Relaxed structures from a DFT study of Ge on Se's site in free-standing monolayer InSe

They can include metastable forms and reference structures, such as a clean host or a free molecule. Learned potentials proposed many of the starting structures, and made any amorphous part.

A slab (GeIn72Se71, charge -1, net moment 1 μB), relaxed in HSE06:
144
Lattice="24.2335 0 0 -12.1167 20.9868 0 0 0 21" pbc="T T F"
Se 8.074 2.329 7.809
Se 12.117 2.328 7.795
Se 16.159 2.329 7.809
Se 6.048 5.823 7.817
Se 10.094 5.828 7.793
Se 14.139 5.828 7.793
Se 18.186 5.823 7.818
Se -4.035 9.326 7.809
Se 0 9.308 7.843
Se 4.035 9.326 7.809
Se 8.075 9.326 7.793
Se 12.117 9.327 7.787
Se 16.159 9.326 7.793
Se -6.055 12.827 7.795
Se -2.018 12.822 7.812
Se 2.018 12.822 7.812
Se 6.055 12.827 7.795
Se 10.098 12.829 7.793
Se 14.136 12.829 7.793
Se -8.077 16.328 7.809
Se -4.041 16.326 7.811
Se 0 16.323 7.809
Se 4.041 16.326 7.812
Se 8.077 16.328 7.809
Se 12.117 16.336 7.818
Se -6.075 19.83 7.843
Se -2.023 19.821 7.811
Se 2.024 19.821 7.812
Se 6.075 19.83 7.843
Se 4.019 2.332 7.861
Se 20.215 2.332 7.862
Se -2.009 5.812 7.862
Se 2.009 5.812 7.861
Se -10.108 19.838 7.862
Se 10.108 19.838 7.862
Se 0 2.332 8.057
In 10.096 3.495 9.048
In 14.138 3.495 9.049
In 12.117 6.994 9.041
In -6.055 10.493 9.049
In 6.055 10.493 9.048
In 10.096 10.494 9.041
In 14.138 10.494 9.041
In -8.076 13.994 9.049
In 8.076 13.994 9.049
In 4.02 0.011 9.124
In 8.073 0.003 9.072
In 12.117 0.001 9.058
In 16.161 0.003 9.073
In 20.214 0.011 9.125
In 6.048 3.488 9.077
In 18.186 3.488 9.078
In -4.024 6.991 9.078
In 0 6.973 9.125
In 4.025 6.991 9.078
In 8.07 6.991 9.05
In 16.163 6.991 9.051
In -2.02 10.487 9.073
In 2.02 10.487 9.073
In -4.039 13.991 9.058
In 0 13.99 9.063
In 4.039 13.991 9.058
In 12.117 14 9.05
In -10.094 17.503 9.078
In -6.064 17.492 9.073
In -2.021 17.49 9.063
In 2.021 17.49 9.063
In 6.064 17.492 9.073
In 10.094 17.503 9.078
In 2.062 3.522 9.26
In 22.173 3.522 9.261
In 12.117 20.938 9.26
In 10.108 3.498 11.846
In 14.126 3.498 11.846
In 8.08 6.997 11.848
In 12.117 6.997 11.839
In 16.154 6.997 11.848
In -6.063 10.503 11.846
In 6.064 10.503 11.846
In 10.099 10.493 11.839
In 14.135 10.493 11.839
In -8.072 13.982 11.846
In 8.073 13.982 11.846
In 12.117 13.989 11.848
In 4.027 0.007 11.929
In 8.083 0.003 11.871
In 12.117 0 11.857
In 16.151 0.003 11.872
In 20.207 0.007 11.93
In 6.082 3.493 11.874
In 18.152 3.493 11.874
In -4.046 7.018 11.874
In 0 6.981 11.93
In 4.047 7.018 11.874
In -2.024 10.496 11.872
In 2.024 10.496 11.871
In -4.039 13.991 11.857
In 0 13.992 11.861
In 4.039 13.991 11.857
In -10.081 17.471 11.874
In -6.058 17.483 11.871
In -2.019 17.489 11.861
In 2.019 17.489 11.861
In 6.058 17.483 11.872
In 10.081 17.471 11.874
In -2.022 3.499 12.093
In 2.022 3.5 12.091
In -12.117 20.984 12.091
Se 8.119 2.334 13.121
Se 12.117 2.333 13.108
Se 16.114 2.334 13.121
Se 6.077 5.84 13.113
Se 10.105 5.833 13.097
Se 14.129 5.833 13.097
Se 18.156 5.841 13.114
Se 8.085 9.332 13.097
Se 12.117 9.328 13.093
Se 16.149 9.332 13.097
Se -4.062 9.362 13.121
Se 0 9.357 13.129
Se 4.062 9.362 13.121
Se -6.059 12.825 13.108
Se -2.02 12.836 13.116
Se 2.021 12.836 13.116
Se 6.059 12.825 13.108
Se 10.097 12.817 13.097
Se 14.137 12.817 13.097
Se -8.059 16.286 13.121
Se -4.03 16.317 13.116
Se 0 16.323 13.115
Se 4.03 16.317 13.116
Se 8.059 16.286 13.121
Se 12.117 16.302 13.113
Se -6.033 19.806 13.128
Se -2.01 19.817 13.116
Se 2.01 19.817 13.116
Se 6.033 19.806 13.129
Ge 0.001 2.332 13.213
Se 4.156 2.322 13.2
Se 20.078 2.322 13.2
Se -2.069 5.936 13.2
Se 2.07 5.935 13.2
Se -10.03 19.725 13.2
Se 10.031 19.725 13.2

A slab (GeIn72Se71, charge -1, net moment 1 μB), relaxed in HSE06:
144
Lattice="24.2335 0 0 -12.1167 20.9868 0 0 0 21" pbc="T T F"
Se -2.069 5.996 7.497
Se 2.069 5.996 7.496
Se 0 2.512 7.641
Se 4.129 2.259 7.673
Se 20.105 2.259 7.675
Se 6.081 5.835 7.744
Se 18.153 5.834 7.745
Se -4.079 9.403 7.732
Se 0 9.415 7.697
Se 4.079 9.404 7.732
Se 8.109 2.317 7.785
Se 12.117 2.325 7.794
Se 16.126 2.317 7.786
Se 10.108 5.834 7.78
Se 14.125 5.834 7.78
Se 8.098 9.36 7.79
Se 12.117 9.354 7.814
Se 16.135 9.36 7.79
Se -6.096 12.89 7.833
Se -2.035 12.883 7.784
Se 2.036 12.883 7.785
Se 6.097 12.89 7.834
Se 0 16.349 7.826
Se -2.027 19.82 7.828
Se 2.028 19.82 7.829
Se 10.116 12.875 7.877
Se 14.117 12.875 7.877
Se -4.072 16.356 7.858
Se 4.072 16.356 7.859
Se -6.098 19.827 7.9
Se 6.098 19.827 7.902
Se -8.151 16.413 7.958
Se 8.151 16.413 7.959
Se 12.116 16.399 7.998
Se -10.253 19.973 8.177
Se 10.251 19.973 8.177
In 2.145 3.674 8.754
In 22.089 3.673 8.756
In 0 7.014 8.816
In -4.033 7.039 8.928
In 4.033 7.039 8.927
In 6.061 3.49 8.986
In 10.105 3.503 9.041
In 14.128 3.503 9.042
In 18.172 3.49 8.987
In 8.084 7.008 9.016
In 12.117 7.006 9.043
In 16.15 7.009 9.017
In -6.079 10.531 9.041
In -2.031 10.525 8.984
In 2.031 10.525 8.984
In 6.079 10.531 9.041
In 8.078 0.011 9.085
In 12.117 0.004 9.067
In 16.156 0.011 9.086
In 10.102 10.512 9.079
In 14.132 10.513 9.079
In -8.099 14.035 9.132
In -4.048 14.013 9.082
In 0 14.007 9.053
In 4.048 14.013 9.083
In 8.099 14.035 9.134
In -2.024 17.497 9.091
In 2.025 17.497 9.092
In 4.04 0.068 9.173
In 20.192 0.069 9.175
In 12.117 14.025 9.172
In -6.067 17.51 9.162
In 6.068 17.51 9.165
In -10.135 17.573 9.288
In 10.135 17.573 9.289
In -0.001 0.505 9.379
In 2.161 3.439 11.534
In 22.071 3.441 11.536
In 0 6.908 11.629
Ge -0.001 1.93 11.697
In -3.994 6.946 11.734
In 3.995 6.946 11.733
In 6.077 3.482 11.793
In 10.104 3.498 11.841
In 14.13 3.498 11.842
In 18.157 3.482 11.794
In 8.072 6.988 11.816
In 12.117 6.988 11.845
In 16.161 6.988 11.816
In -6.039 10.457 11.841
In -2.013 10.457 11.783
In 2.013 10.458 11.783
In 6.039 10.456 11.841
In 10.09 10.471 11.881
In 14.143 10.471 11.88
In -8.051 13.941 11.931
In 8.051 13.941 11.932
In -4.024 13.964 11.884
In 0 13.967 11.854
In 4.024 13.965 11.885
In -2.013 17.476 11.892
In 2.013 17.476 11.893
In -4.023 20.982 11.887
In 0 20.983 11.87
In 4.023 20.982 11.889
In 4.051 0.003 11.989
In 20.184 0.003 11.991
In 12.117 13.946 11.975
In -6.04 17.47 11.961
In 6.04 17.47 11.963
In 10.079 17.386 12.082
In 14.155 17.386 12.081
Se -1.974 5.712 12.914
Se 1.974 5.711 12.913
Se 6.025 5.825 13.017
Se 18.209 5.826 13.018
Se 0 9.214 12.961
Se -4.007 9.258 13.037
Se 4.007 9.258 13.037
Se 8.083 2.347 13.1
Se 12.116 2.337 13.108
Se 16.15 2.348 13.101
Se 4.039 2.398 13.087
Se 20.194 2.398 13.089
Se 10.087 5.831 13.089
Se 14.146 5.831 13.09
Se 8.058 9.298 13.103
Se 12.117 9.305 13.123
Se 16.175 9.299 13.103
Se -6.019 12.762 13.142
Se -2.001 12.763 13.095
Se 2.001 12.763 13.095
Se 6.02 12.761 13.143
Se 0 16.289 13.133
Se -2.006 19.814 13.139
Se 2.006 19.814 13.14
In 12.118 20.826 13.103
Se 10.077 12.775 13.184
Se 14.157 12.775 13.184
Se -8.009 16.235 13.245
Se 8.01 16.235 13.246
Se -4.005 16.286 13.167
Se 4.005 16.286 13.168
Se -6.011 19.818 13.193
Se 6.012 19.818 13.194
Se 12.117 16.239 13.321
Se -9.856 19.626 13.504
Se 9.858 19.626 13.504

A slab (GeIn72Se71, charge -2), relaxed in HSE06:
144
Lattice="24.2335 0 0 -12.1167 20.9868 0 0 0 21" pbc="T T F"
Se 8.07 2.329 7.504
Se 12.117 2.329 7.49
Se 16.164 2.329 7.505
Se 6.041 5.82 7.512
Se 10.092 5.827 7.488
Se 14.141 5.827 7.488
Se 18.192 5.82 7.512
Se -4.032 9.321 7.504
Se 0 9.308 7.533
Se 4.033 9.322 7.505
Se 8.074 9.324 7.488
Se 12.117 9.328 7.482
Se 16.16 9.324 7.488
Se -6.055 12.827 7.49
Se -2.018 12.821 7.503
Se 2.018 12.821 7.503
Se 6.056 12.827 7.49
Se 10.098 12.831 7.488
Se 14.136 12.831 7.488
Se -8.08 16.332 7.504
Se -4.042 16.327 7.503
Se 0 16.323 7.502
Se 4.042 16.327 7.503
Se 8.08 16.332 7.505
Se 12.117 16.343 7.512
Se -6.075 19.831 7.533
Se -2.024 19.822 7.503
Se 2.025 19.822 7.503
Se 6.075 19.83 7.533
Se 3.998 2.336 7.581
Se 20.236 2.336 7.581
Se -2.002 5.792 7.581
Se 2.003 5.792 7.581
Se -10.121 19.854 7.581
Se 10.121 19.854 7.581
Se 0 2.332 7.729
In 12.117 -0.001 8.748
In 10.09 3.491 8.743
In 14.144 3.491 8.743
In 8.059 6.985 8.744
In 12.117 6.991 8.733
In 16.175 6.985 8.744
In -6.048 10.49 8.743
In 6.049 10.49 8.743
In 10.093 10.496 8.733
In 14.14 10.496 8.733
In -8.076 14.001 8.742
In -4.038 13.991 8.748
In 4.039 13.992 8.748
In 8.076 14.002 8.743
In 12.117 14.013 8.744
In 4.016 0.013 8.835
In 8.065 0.003 8.766
In 16.168 0.003 8.766
In 20.217 0.013 8.835
In 6.029 3.48 8.779
In 18.205 3.48 8.779
In -4.009 6.978 8.779
In 0 6.969 8.835
In 4.009 6.978 8.779
In -2.015 10.481 8.766
In 2.016 10.481 8.766
In 0 13.987 8.753
In -10.097 17.524 8.779
In -6.067 17.499 8.766
In -2.023 17.491 8.752
In 2.023 17.491 8.753
In 6.067 17.499 8.766
In 10.097 17.524 8.779
In 0 -0.001 9.041
In -2.02 3.498 9.042
In 2.02 3.498 9.041
In 12.117 0.001 11.547
In 10.097 3.494 11.539
In 14.136 3.494 11.54
In 8.066 6.989 11.541
In 12.117 6.994 11.53
In 16.168 6.989 11.541
In -6.055 10.495 11.539
In 6.055 10.495 11.54
In 10.096 10.494 11.531
In 14.138 10.494 11.53
In -8.074 13.993 11.539
In -4.039 13.991 11.547
In 4.04 13.991 11.548
In 8.075 13.993 11.54
In 12.117 14.005 11.542
In 4.02 0.011 11.641
In 8.074 0.005 11.565
In 16.16 0.005 11.566
In 20.214 0.011 11.642
In 6.042 3.482 11.574
In 18.192 3.483 11.575
In -4.017 6.988 11.575
In 0 6.973 11.641
In 4.017 6.988 11.574
In -2.021 10.487 11.565
In 2.022 10.487 11.566
In 0 13.989 11.551
In -10.092 17.512 11.575
In -6.064 17.49 11.565
In -2.021 17.49 11.551
In 2.021 17.49 11.552
In 6.065 17.49 11.566
In 10.093 17.512 11.575
In 0.001 0.251 11.89
In -1.802 3.372 11.891
In 1.803 3.372 11.891
Se 8.112 2.335 12.813
Se 12.117 2.333 12.797
Se 16.122 2.335 12.813
Se 6.072 5.837 12.81
Se 10.103 5.833 12.787
Se 14.13 5.834 12.787
Se 18.161 5.838 12.811
Se 8.084 9.331 12.787
Se 12.117 9.328 12.783
Se 16.15 9.331 12.787
Se -4.059 9.355 12.813
Se 0 9.368 12.831
Se 4.059 9.355 12.813
Se -6.06 12.824 12.797
Se -2.021 12.836 12.805
Se 2.022 12.836 12.805
Se 6.06 12.824 12.797
Se 10.098 12.818 12.787
Se 14.136 12.818 12.787
Se -8.064 16.292 12.813
Se -4.03 16.316 12.805
Se 0 16.323 12.802
Se 4.031 16.316 12.805
Se 8.064 16.292 12.813
Se 12.117 16.307 12.811
Se -6.023 19.801 12.831
Se -2.009 19.817 12.805
Se 2.009 19.817 12.805
Se 6.023 19.801 12.831
Se 4.132 2.319 12.895
Se 20.102 2.319 12.896
Se -2.054 5.917 12.896
Se 2.055 5.916 12.895
Se -10.039 19.747 12.895
Se 10.04 19.748 12.895
Ge 0 2.332 13.518

A slab (GeIn72Se71, charge +2), relaxed in rev-vdW-DF2:
144
Lattice="24.2958 0 0 -12.1479 21.0408 0 0 0 21" pbc="T T F"
Se 0.291 2.343 7.214
Se 2.139 6.028 7.317
Se -2.068 6.179 7.37
Se 4.234 2.246 7.533
Se 6.141 5.858 7.648
Se 0.022 9.499 7.561
Se 4.112 9.457 7.645
Se 8.196 2.316 7.714
Se 10.159 5.847 7.745
Se -4.095 9.41 7.661
Se 8.132 9.394 7.739
Se -2.029 12.927 7.714
Se 2.068 12.96 7.725
Se 12.21 2.33 7.811
In -1.762 3.701 7.815
Se 14.172 5.831 7.82
Se 18.151 5.791 7.768
Se 12.15 9.371 7.789
Se 16.172 9.373 7.775
Se -6.105 12.911 7.778
Se 6.122 12.948 7.793
Se 10.135 12.914 7.842
Se 14.151 12.904 7.833
Se -4.054 16.397 7.795
Se 0.038 16.419 7.798
Se -6.065 19.859 7.8
Se -1.976 19.875 7.795
Se 16.286 2.332 7.924
Se -8.154 16.434 7.881
Se 4.12 16.459 7.872
Se 2.116 19.915 7.906
Se 12.132 16.437 7.959
Se 8.161 16.485 7.989
Se -10.215 19.954 8.008
Se 6.205 20.015 8.069
Se 10.16 20.012 8.118
In 2.299 3.712 8.594
In 0.146 7.124 8.707
In 4.102 7.087 8.849
In 6.154 3.509 8.925
In 20.154 7.088 8.943
In -2.027 10.562 8.93
In 2.062 10.59 8.933
In 8.129 7.039 9
In -6.094 10.564 9.038
In 6.112 10.574 9.022
In 0.011 14.057 9.034
In 4.102 0.048 9.074
In 8.133 0.005 9.054
In 12.168 0.004 9.126
In 0.028 0.38 9.132
In 10.162 3.519 9.054
In 14.178 3.511 9.14
In 12.137 7.033 9.079
In 16.153 7.064 9.088
In 10.129 10.542 9.083
In 14.154 10.546 9.092
In -4.05 14.05 9.058
In -8.112 14.058 9.118
In 4.079 14.073 9.089
In -6.062 17.542 9.124
In -2.013 17.542 9.09
Se 20.595 2.644 9.204
In 12.146 14.04 9.172
In 8.121 14.063 9.155
In 2.042 17.552 9.15
In 16.219 0.035 9.291
In -10.134 17.568 9.254
In 6.091 17.586 9.254
In 10.18 17.581 9.333
In 17.981 3.718 9.396
In 8.175 20.87 9.614
Ge 0.003 1.887 11.357
In 2.166 3.499 11.388
In 0.007 6.922 11.499
In 21.985 3.131 11.632
In 6.087 3.492 11.738
In 4.017 6.973 11.666
In 20.176 6.972 11.745
In -2.03 10.479 11.734
In 2.001 10.465 11.739
In 8.086 7.009 11.807
In 6.054 10.483 11.829
In 18.226 10.491 11.848
In -0.013 13.99 11.842
In 10.098 3.509 11.862
In 12.117 7.015 11.886
In 16.165 7.023 11.906
In 10.107 10.497 11.893
In 14.158 10.508 11.9
In -4.042 13.998 11.866
In 4.02 13.971 11.896
In 16.212 13.981 11.926
In -6.062 17.508 11.93
In -2.033 17.51 11.898
In -8.094 21.028 11.89
In -4.051 21.031 11.863
In -0.036 21.027 11.933
In 14.117 3.496 11.957
In 8.071 13.961 11.959
In 12.141 13.969 11.981
In 1.993 17.494 11.956
In 10.117 17.436 12.15
In 14.179 17.426 12.055
In 6.015 17.475 12.063
In 3.991 21.018 12.099
In 18.055 3.516 12.199
In 8.027 20.877 12.419
Se -2.024 5.576 12.635
Se 1.942 5.705 12.84
Se -0.03 9.171 12.926
In 12.081 20.884 12.937
Se 3.967 2.406 12.993
Se 6.009 5.828 13.01
Se 3.995 9.26 13.029
Se 8.049 2.345 13.121
Se 10.078 5.844 13.148
Se -4.009 9.272 13.059
Se 8.062 9.316 13.139
Se -2.019 12.765 13.104
Se 1.981 12.75 13.114
Se 12.081 2.335 13.211
Se 14.148 5.857 13.195
Se 18.23 5.937 13.247
Se 12.134 9.339 13.188
Se 16.205 9.356 13.173
Se -6.041 12.8 13.171
Se 6.025 12.779 13.192
Se 10.104 12.804 13.242
Se 14.191 12.819 13.23
Se -4.04 16.319 13.193
Se -0.037 16.296 13.192
Se -6.073 19.877 13.181
Se -2.065 19.85 13.194
Se -8.043 16.297 13.261
Se 3.978 16.269 13.265
Se 8.043 16.269 13.324
Se 1.939 19.824 13.278
Se 16.054 2.317 13.407
Se 20.169 2.328 13.375
Se 12.169 16.272 13.366
Se -9.932 19.738 13.438
Se 5.911 19.755 13.49
Se 9.968 19.61 13.786

A slab (GeIn72Se71, charge +1, net moment 1 μB), relaxed in rev-vdW-DF2:
144
Lattice="24.2958 0 0 -12.1479 21.0408 0 0 0 21" pbc="T T F"
Se 0 2.478 7.453
Se -2.073 6.025 7.504
Se 2.075 6.026 7.505
Se 4.147 2.255 7.699
Se 20.153 2.256 7.704
Se 6.106 5.85 7.727
Se 18.192 5.85 7.734
Se -4.086 9.431 7.713
Se 4.09 9.431 7.711
Se 0.001 9.465 7.66
Se 8.129 2.326 7.778
Se 12.151 2.334 7.797
Se 16.171 2.325 7.784
Se 10.138 5.845 7.779
Se 14.163 5.844 7.781
Se 8.119 9.376 7.78
Se 12.15 9.367 7.804
Se 16.18 9.375 7.781
Se -6.104 12.915 7.809
Se -2.039 12.923 7.763
Se 2.043 12.923 7.766
Se 6.108 12.917 7.811
Se 10.14 12.891 7.85
Se 14.158 12.891 7.849
Se -4.075 16.398 7.831
Se 0.003 16.398 7.807
Se 4.08 16.399 7.837
Se -2.028 19.876 7.813
Se 2.033 19.876 7.816
Se -8.158 16.437 7.919
Se 8.16 16.438 7.924
Se -6.103 19.875 7.871
Se 6.106 19.875 7.88
Se 12.148 16.412 7.951
Se -10.224 19.964 8.049
Se 10.225 19.964 8.056
In -2.091 3.647 8.649
In 2.094 3.645 8.642
In 0 7.086 8.834
In 6.104 3.519 9.025
In 18.195 3.517 9.031
In 8.115 7.028 9.049
In -4.073 7.077 8.952
In 4.077 7.077 8.951
In -2.036 10.567 9.002
In 2.04 10.564 9
In 8.107 0.009 9.105
In 12.15 0.003 9.098
In 16.191 0.009 9.113
In 10.135 3.513 9.08
In 14.165 3.513 9.084
In 12.15 7.021 9.081
In 16.182 7.029 9.054
In 10.131 10.53 9.103
In 14.168 10.53 9.103
In -6.096 10.559 9.063
In 6.099 10.559 9.062
In -4.059 14.051 9.098
In 0.001 14.052 9.07
In 4.063 14.051 9.1
In 8.12 14.053 9.144
In 16.18 14.053 9.14
In -2.027 17.544 9.11
In 2.03 17.544 9.114
In 4.059 0.02 9.183
In 20.239 0.022 9.19
In 0.002 0.399 9.168
In 12.15 14.032 9.177
In -6.074 17.544 9.169
In 6.079 17.544 9.177
In 10.158 17.574 9.275
In 14.14 17.575 9.271
Ge 0 1.881 11.442
In 2.189 3.524 11.484
In 22.11 3.528 11.488
In 0 6.995 11.636
In 6.094 3.501 11.836
In 18.204 3.5 11.843
In -4.042 7.002 11.764
In 4.046 7 11.76
In -2.019 10.507 11.807
In 2.022 10.504 11.807
In 10.126 3.505 11.888
In 14.173 3.505 11.892
In 8.1 7.005 11.856
In 12.15 7.003 11.888
In 16.197 7.006 11.86
In 6.063 10.492 11.869
In 10.121 10.492 11.91
In 14.178 10.492 11.911
In 18.235 10.493 11.87
In -4.038 14.009 11.905
In 0.001 14.016 11.877
In 4.042 14.008 11.908
In 8.08 13.97 11.948
In 16.22 13.971 11.945
In -2.019 17.524 11.917
In 2.021 17.525 11.921
In -4.035 21.035 11.912
In 0.001 21.035 11.906
In 4.036 21.035 11.919
In 12.15 13.964 11.985
In -6.055 17.511 11.973
In 6.06 17.511 11.981
In -8.101 21.01 12
In 8.103 21.011 12.007
In 10.116 17.417 12.077
In 14.185 17.418 12.073
Se -1.968 5.738 12.93
Se 1.971 5.735 12.924
Se 0.002 9.262 13.036
In 12.152 20.86 12.983
Se 3.972 2.399 13.095
Se 20.329 2.4 13.101
Se 6.036 5.841 13.102
Se 18.263 5.843 13.104
Se -4.011 9.298 13.108
Se 4.015 9.296 13.107
Se 8.083 2.347 13.178
Se 12.148 2.34 13.186
Se 16.215 2.348 13.184
Se 10.111 5.842 13.17
Se 14.186 5.843 13.174
Se 8.078 9.322 13.172
Se 12.149 9.327 13.196
Se 16.221 9.324 13.175
Se -6.037 12.803 13.202
Se -2.008 12.809 13.156
Se 2.009 12.807 13.154
Se 6.041 12.801 13.204
Se 10.106 12.806 13.243
Se 14.194 12.807 13.242
Se -4.021 16.335 13.227
Se 0 16.339 13.196
Se 4.023 16.333 13.23
Se -6.041 19.871 13.245
Se -2.018 19.868 13.205
Se 2.017 19.868 13.21
Se -8.04 16.282 13.283
Se 8.045 16.281 13.29
Se 6.044 19.871 13.251
Se 12.152 16.273 13.356
Se -9.893 19.667 13.547
Se 9.899 19.668 13.547

A slab (GeIn72Se71), relaxed in rev-vdW-DF2:
144
Lattice="24.2958 0 0 -12.1479 21.0408 0 0 0 21" pbc="T T F"
Se -2.076 6.013 7.46
Se 2.076 6.014 7.459
Se 4.139 2.26 7.646
Se 20.157 2.26 7.646
Se 0 2.503 7.636
Se 6.097 5.849 7.713
Se 10.134 5.848 7.744
Se 14.162 5.848 7.744
Se 18.199 5.849 7.712
Se -4.092 9.43 7.693
Se 0 9.439 7.66
Se 4.092 9.43 7.693
Se -2.041 12.917 7.745
Se 2.041 12.917 7.745
Se 8.129 2.323 7.751
Se 12.148 2.331 7.76
Se 16.167 2.323 7.752
Se 8.119 9.383 7.752
Se 12.148 9.377 7.776
Se 16.177 9.383 7.752
Se -6.112 12.924 7.794
Se 6.112 12.924 7.793
Se 10.143 12.908 7.838
Se 14.153 12.908 7.838
Se -4.084 16.4 7.82
Se 0 16.393 7.787
Se 4.084 16.4 7.821
Se -2.033 19.872 7.791
Se 2.033 19.872 7.792
Se -8.171 16.457 7.919
Se 8.171 16.457 7.919
Se -6.118 19.88 7.871
Se 6.118 19.879 7.869
Se 12.148 16.442 7.96
Se -10.282 20.024 8.152
Se 10.282 20.024 8.152
In 2.152 3.688 8.757
In 22.145 3.687 8.757
In 0 7.03 8.813
In -4.044 7.062 8.928
In 4.043 7.062 8.927
In 6.078 3.499 8.991
In 10.131 3.513 9.044
In 14.164 3.513 9.044
In 18.218 3.499 8.99
In 8.106 7.027 9.017
In 12.148 7.023 9.043
In 16.19 7.027 9.017
In -6.095 10.559 9.038
In -2.037 10.552 8.981
In 2.037 10.553 8.981
In 6.096 10.559 9.038
In 0 14.043 9.048
In 8.1 0.012 9.085
In 12.148 0.004 9.066
In 16.196 0.011 9.085
In 10.128 10.538 9.076
In 14.168 10.538 9.076
In -4.059 14.049 9.079
In 4.059 14.049 9.079
In -8.12 14.071 9.128
In 8.119 14.071 9.128
In -2.029 17.542 9.089
In 2.029 17.542 9.089
In 4.05 0.068 9.179
In 20.245 0.068 9.179
In 12.148 14.06 9.169
In -6.082 17.554 9.164
In 6.083 17.554 9.164
In -10.158 17.615 9.285
In 10.159 17.615 9.285
In -0.001 0.496 9.423
In 2.203 3.468 11.547
In 22.093 3.467 11.547
In 0 6.929 11.63
Ge 0.001 1.987 11.725
In -4.009 6.971 11.74
In 4.009 6.97 11.74
In 6.1 3.486 11.804
In 10.131 3.505 11.85
In 14.164 3.505 11.849
In 18.196 3.486 11.804
In 8.095 7.006 11.821
In 16.201 7.005 11.821
In -2.02 10.487 11.784
In 2.02 10.487 11.785
In 6.057 10.484 11.843
In 18.239 10.484 11.843
In 12.148 7.005 11.85
In 10.117 10.496 11.883
In 14.179 10.496 11.883
In -4.035 14.001 11.886
In 0 14.004 11.854
In 4.035 14 11.886
In 8.073 13.975 11.931
In 16.223 13.975 11.932
In -2.019 17.52 11.896
In 2.019 17.519 11.895
In -4.033 21.035 11.892
In 0 21.036 11.874
In 4.034 21.035 11.892
In 4.061 0.002 11.999
In 20.234 0.001 11.998
In 12.148 13.981 11.976
In -6.057 17.512 11.968
In 6.057 17.512 11.967
In 10.108 17.423 12.081
In 14.188 17.423 12.081
Se -1.979 5.736 12.96
Se 1.979 5.736 12.96
Se 0 9.239 12.997
Se 8.108 2.349 13.147
Se 16.188 2.349 13.147
Se 4.057 2.402 13.144
Se 20.238 2.401 13.144
Se 6.041 5.839 13.058
Se 10.114 5.844 13.132
Se 14.182 5.844 13.132
Se 18.254 5.839 13.059
Se -4.019 9.287 13.078
Se 4.019 9.287 13.078
Se 8.08 9.322 13.143
Se 16.216 9.322 13.142
Se -2.006 12.797 13.132
Se 2.006 12.797 13.132
In 12.148 20.88 13.079
Se 12.148 2.34 13.152
Se 12.148 9.328 13.162
Se -6.036 12.795 13.179
Se 6.036 12.795 13.18
Se 10.103 12.807 13.221
Se 14.193 12.807 13.221
Se -4.015 16.326 13.207
Se 0 16.33 13.171
Se 4.015 16.326 13.207
Se -6.026 19.866 13.235
Se -2.011 19.863 13.179
Se 2.011 19.863 13.178
Se 6.026 19.866 13.236
Se -8.032 16.273 13.284
Se 8.032 16.273 13.283
Se 12.148 16.276 13.364
Se -9.872 19.665 13.541
Se 9.872 19.666 13.54
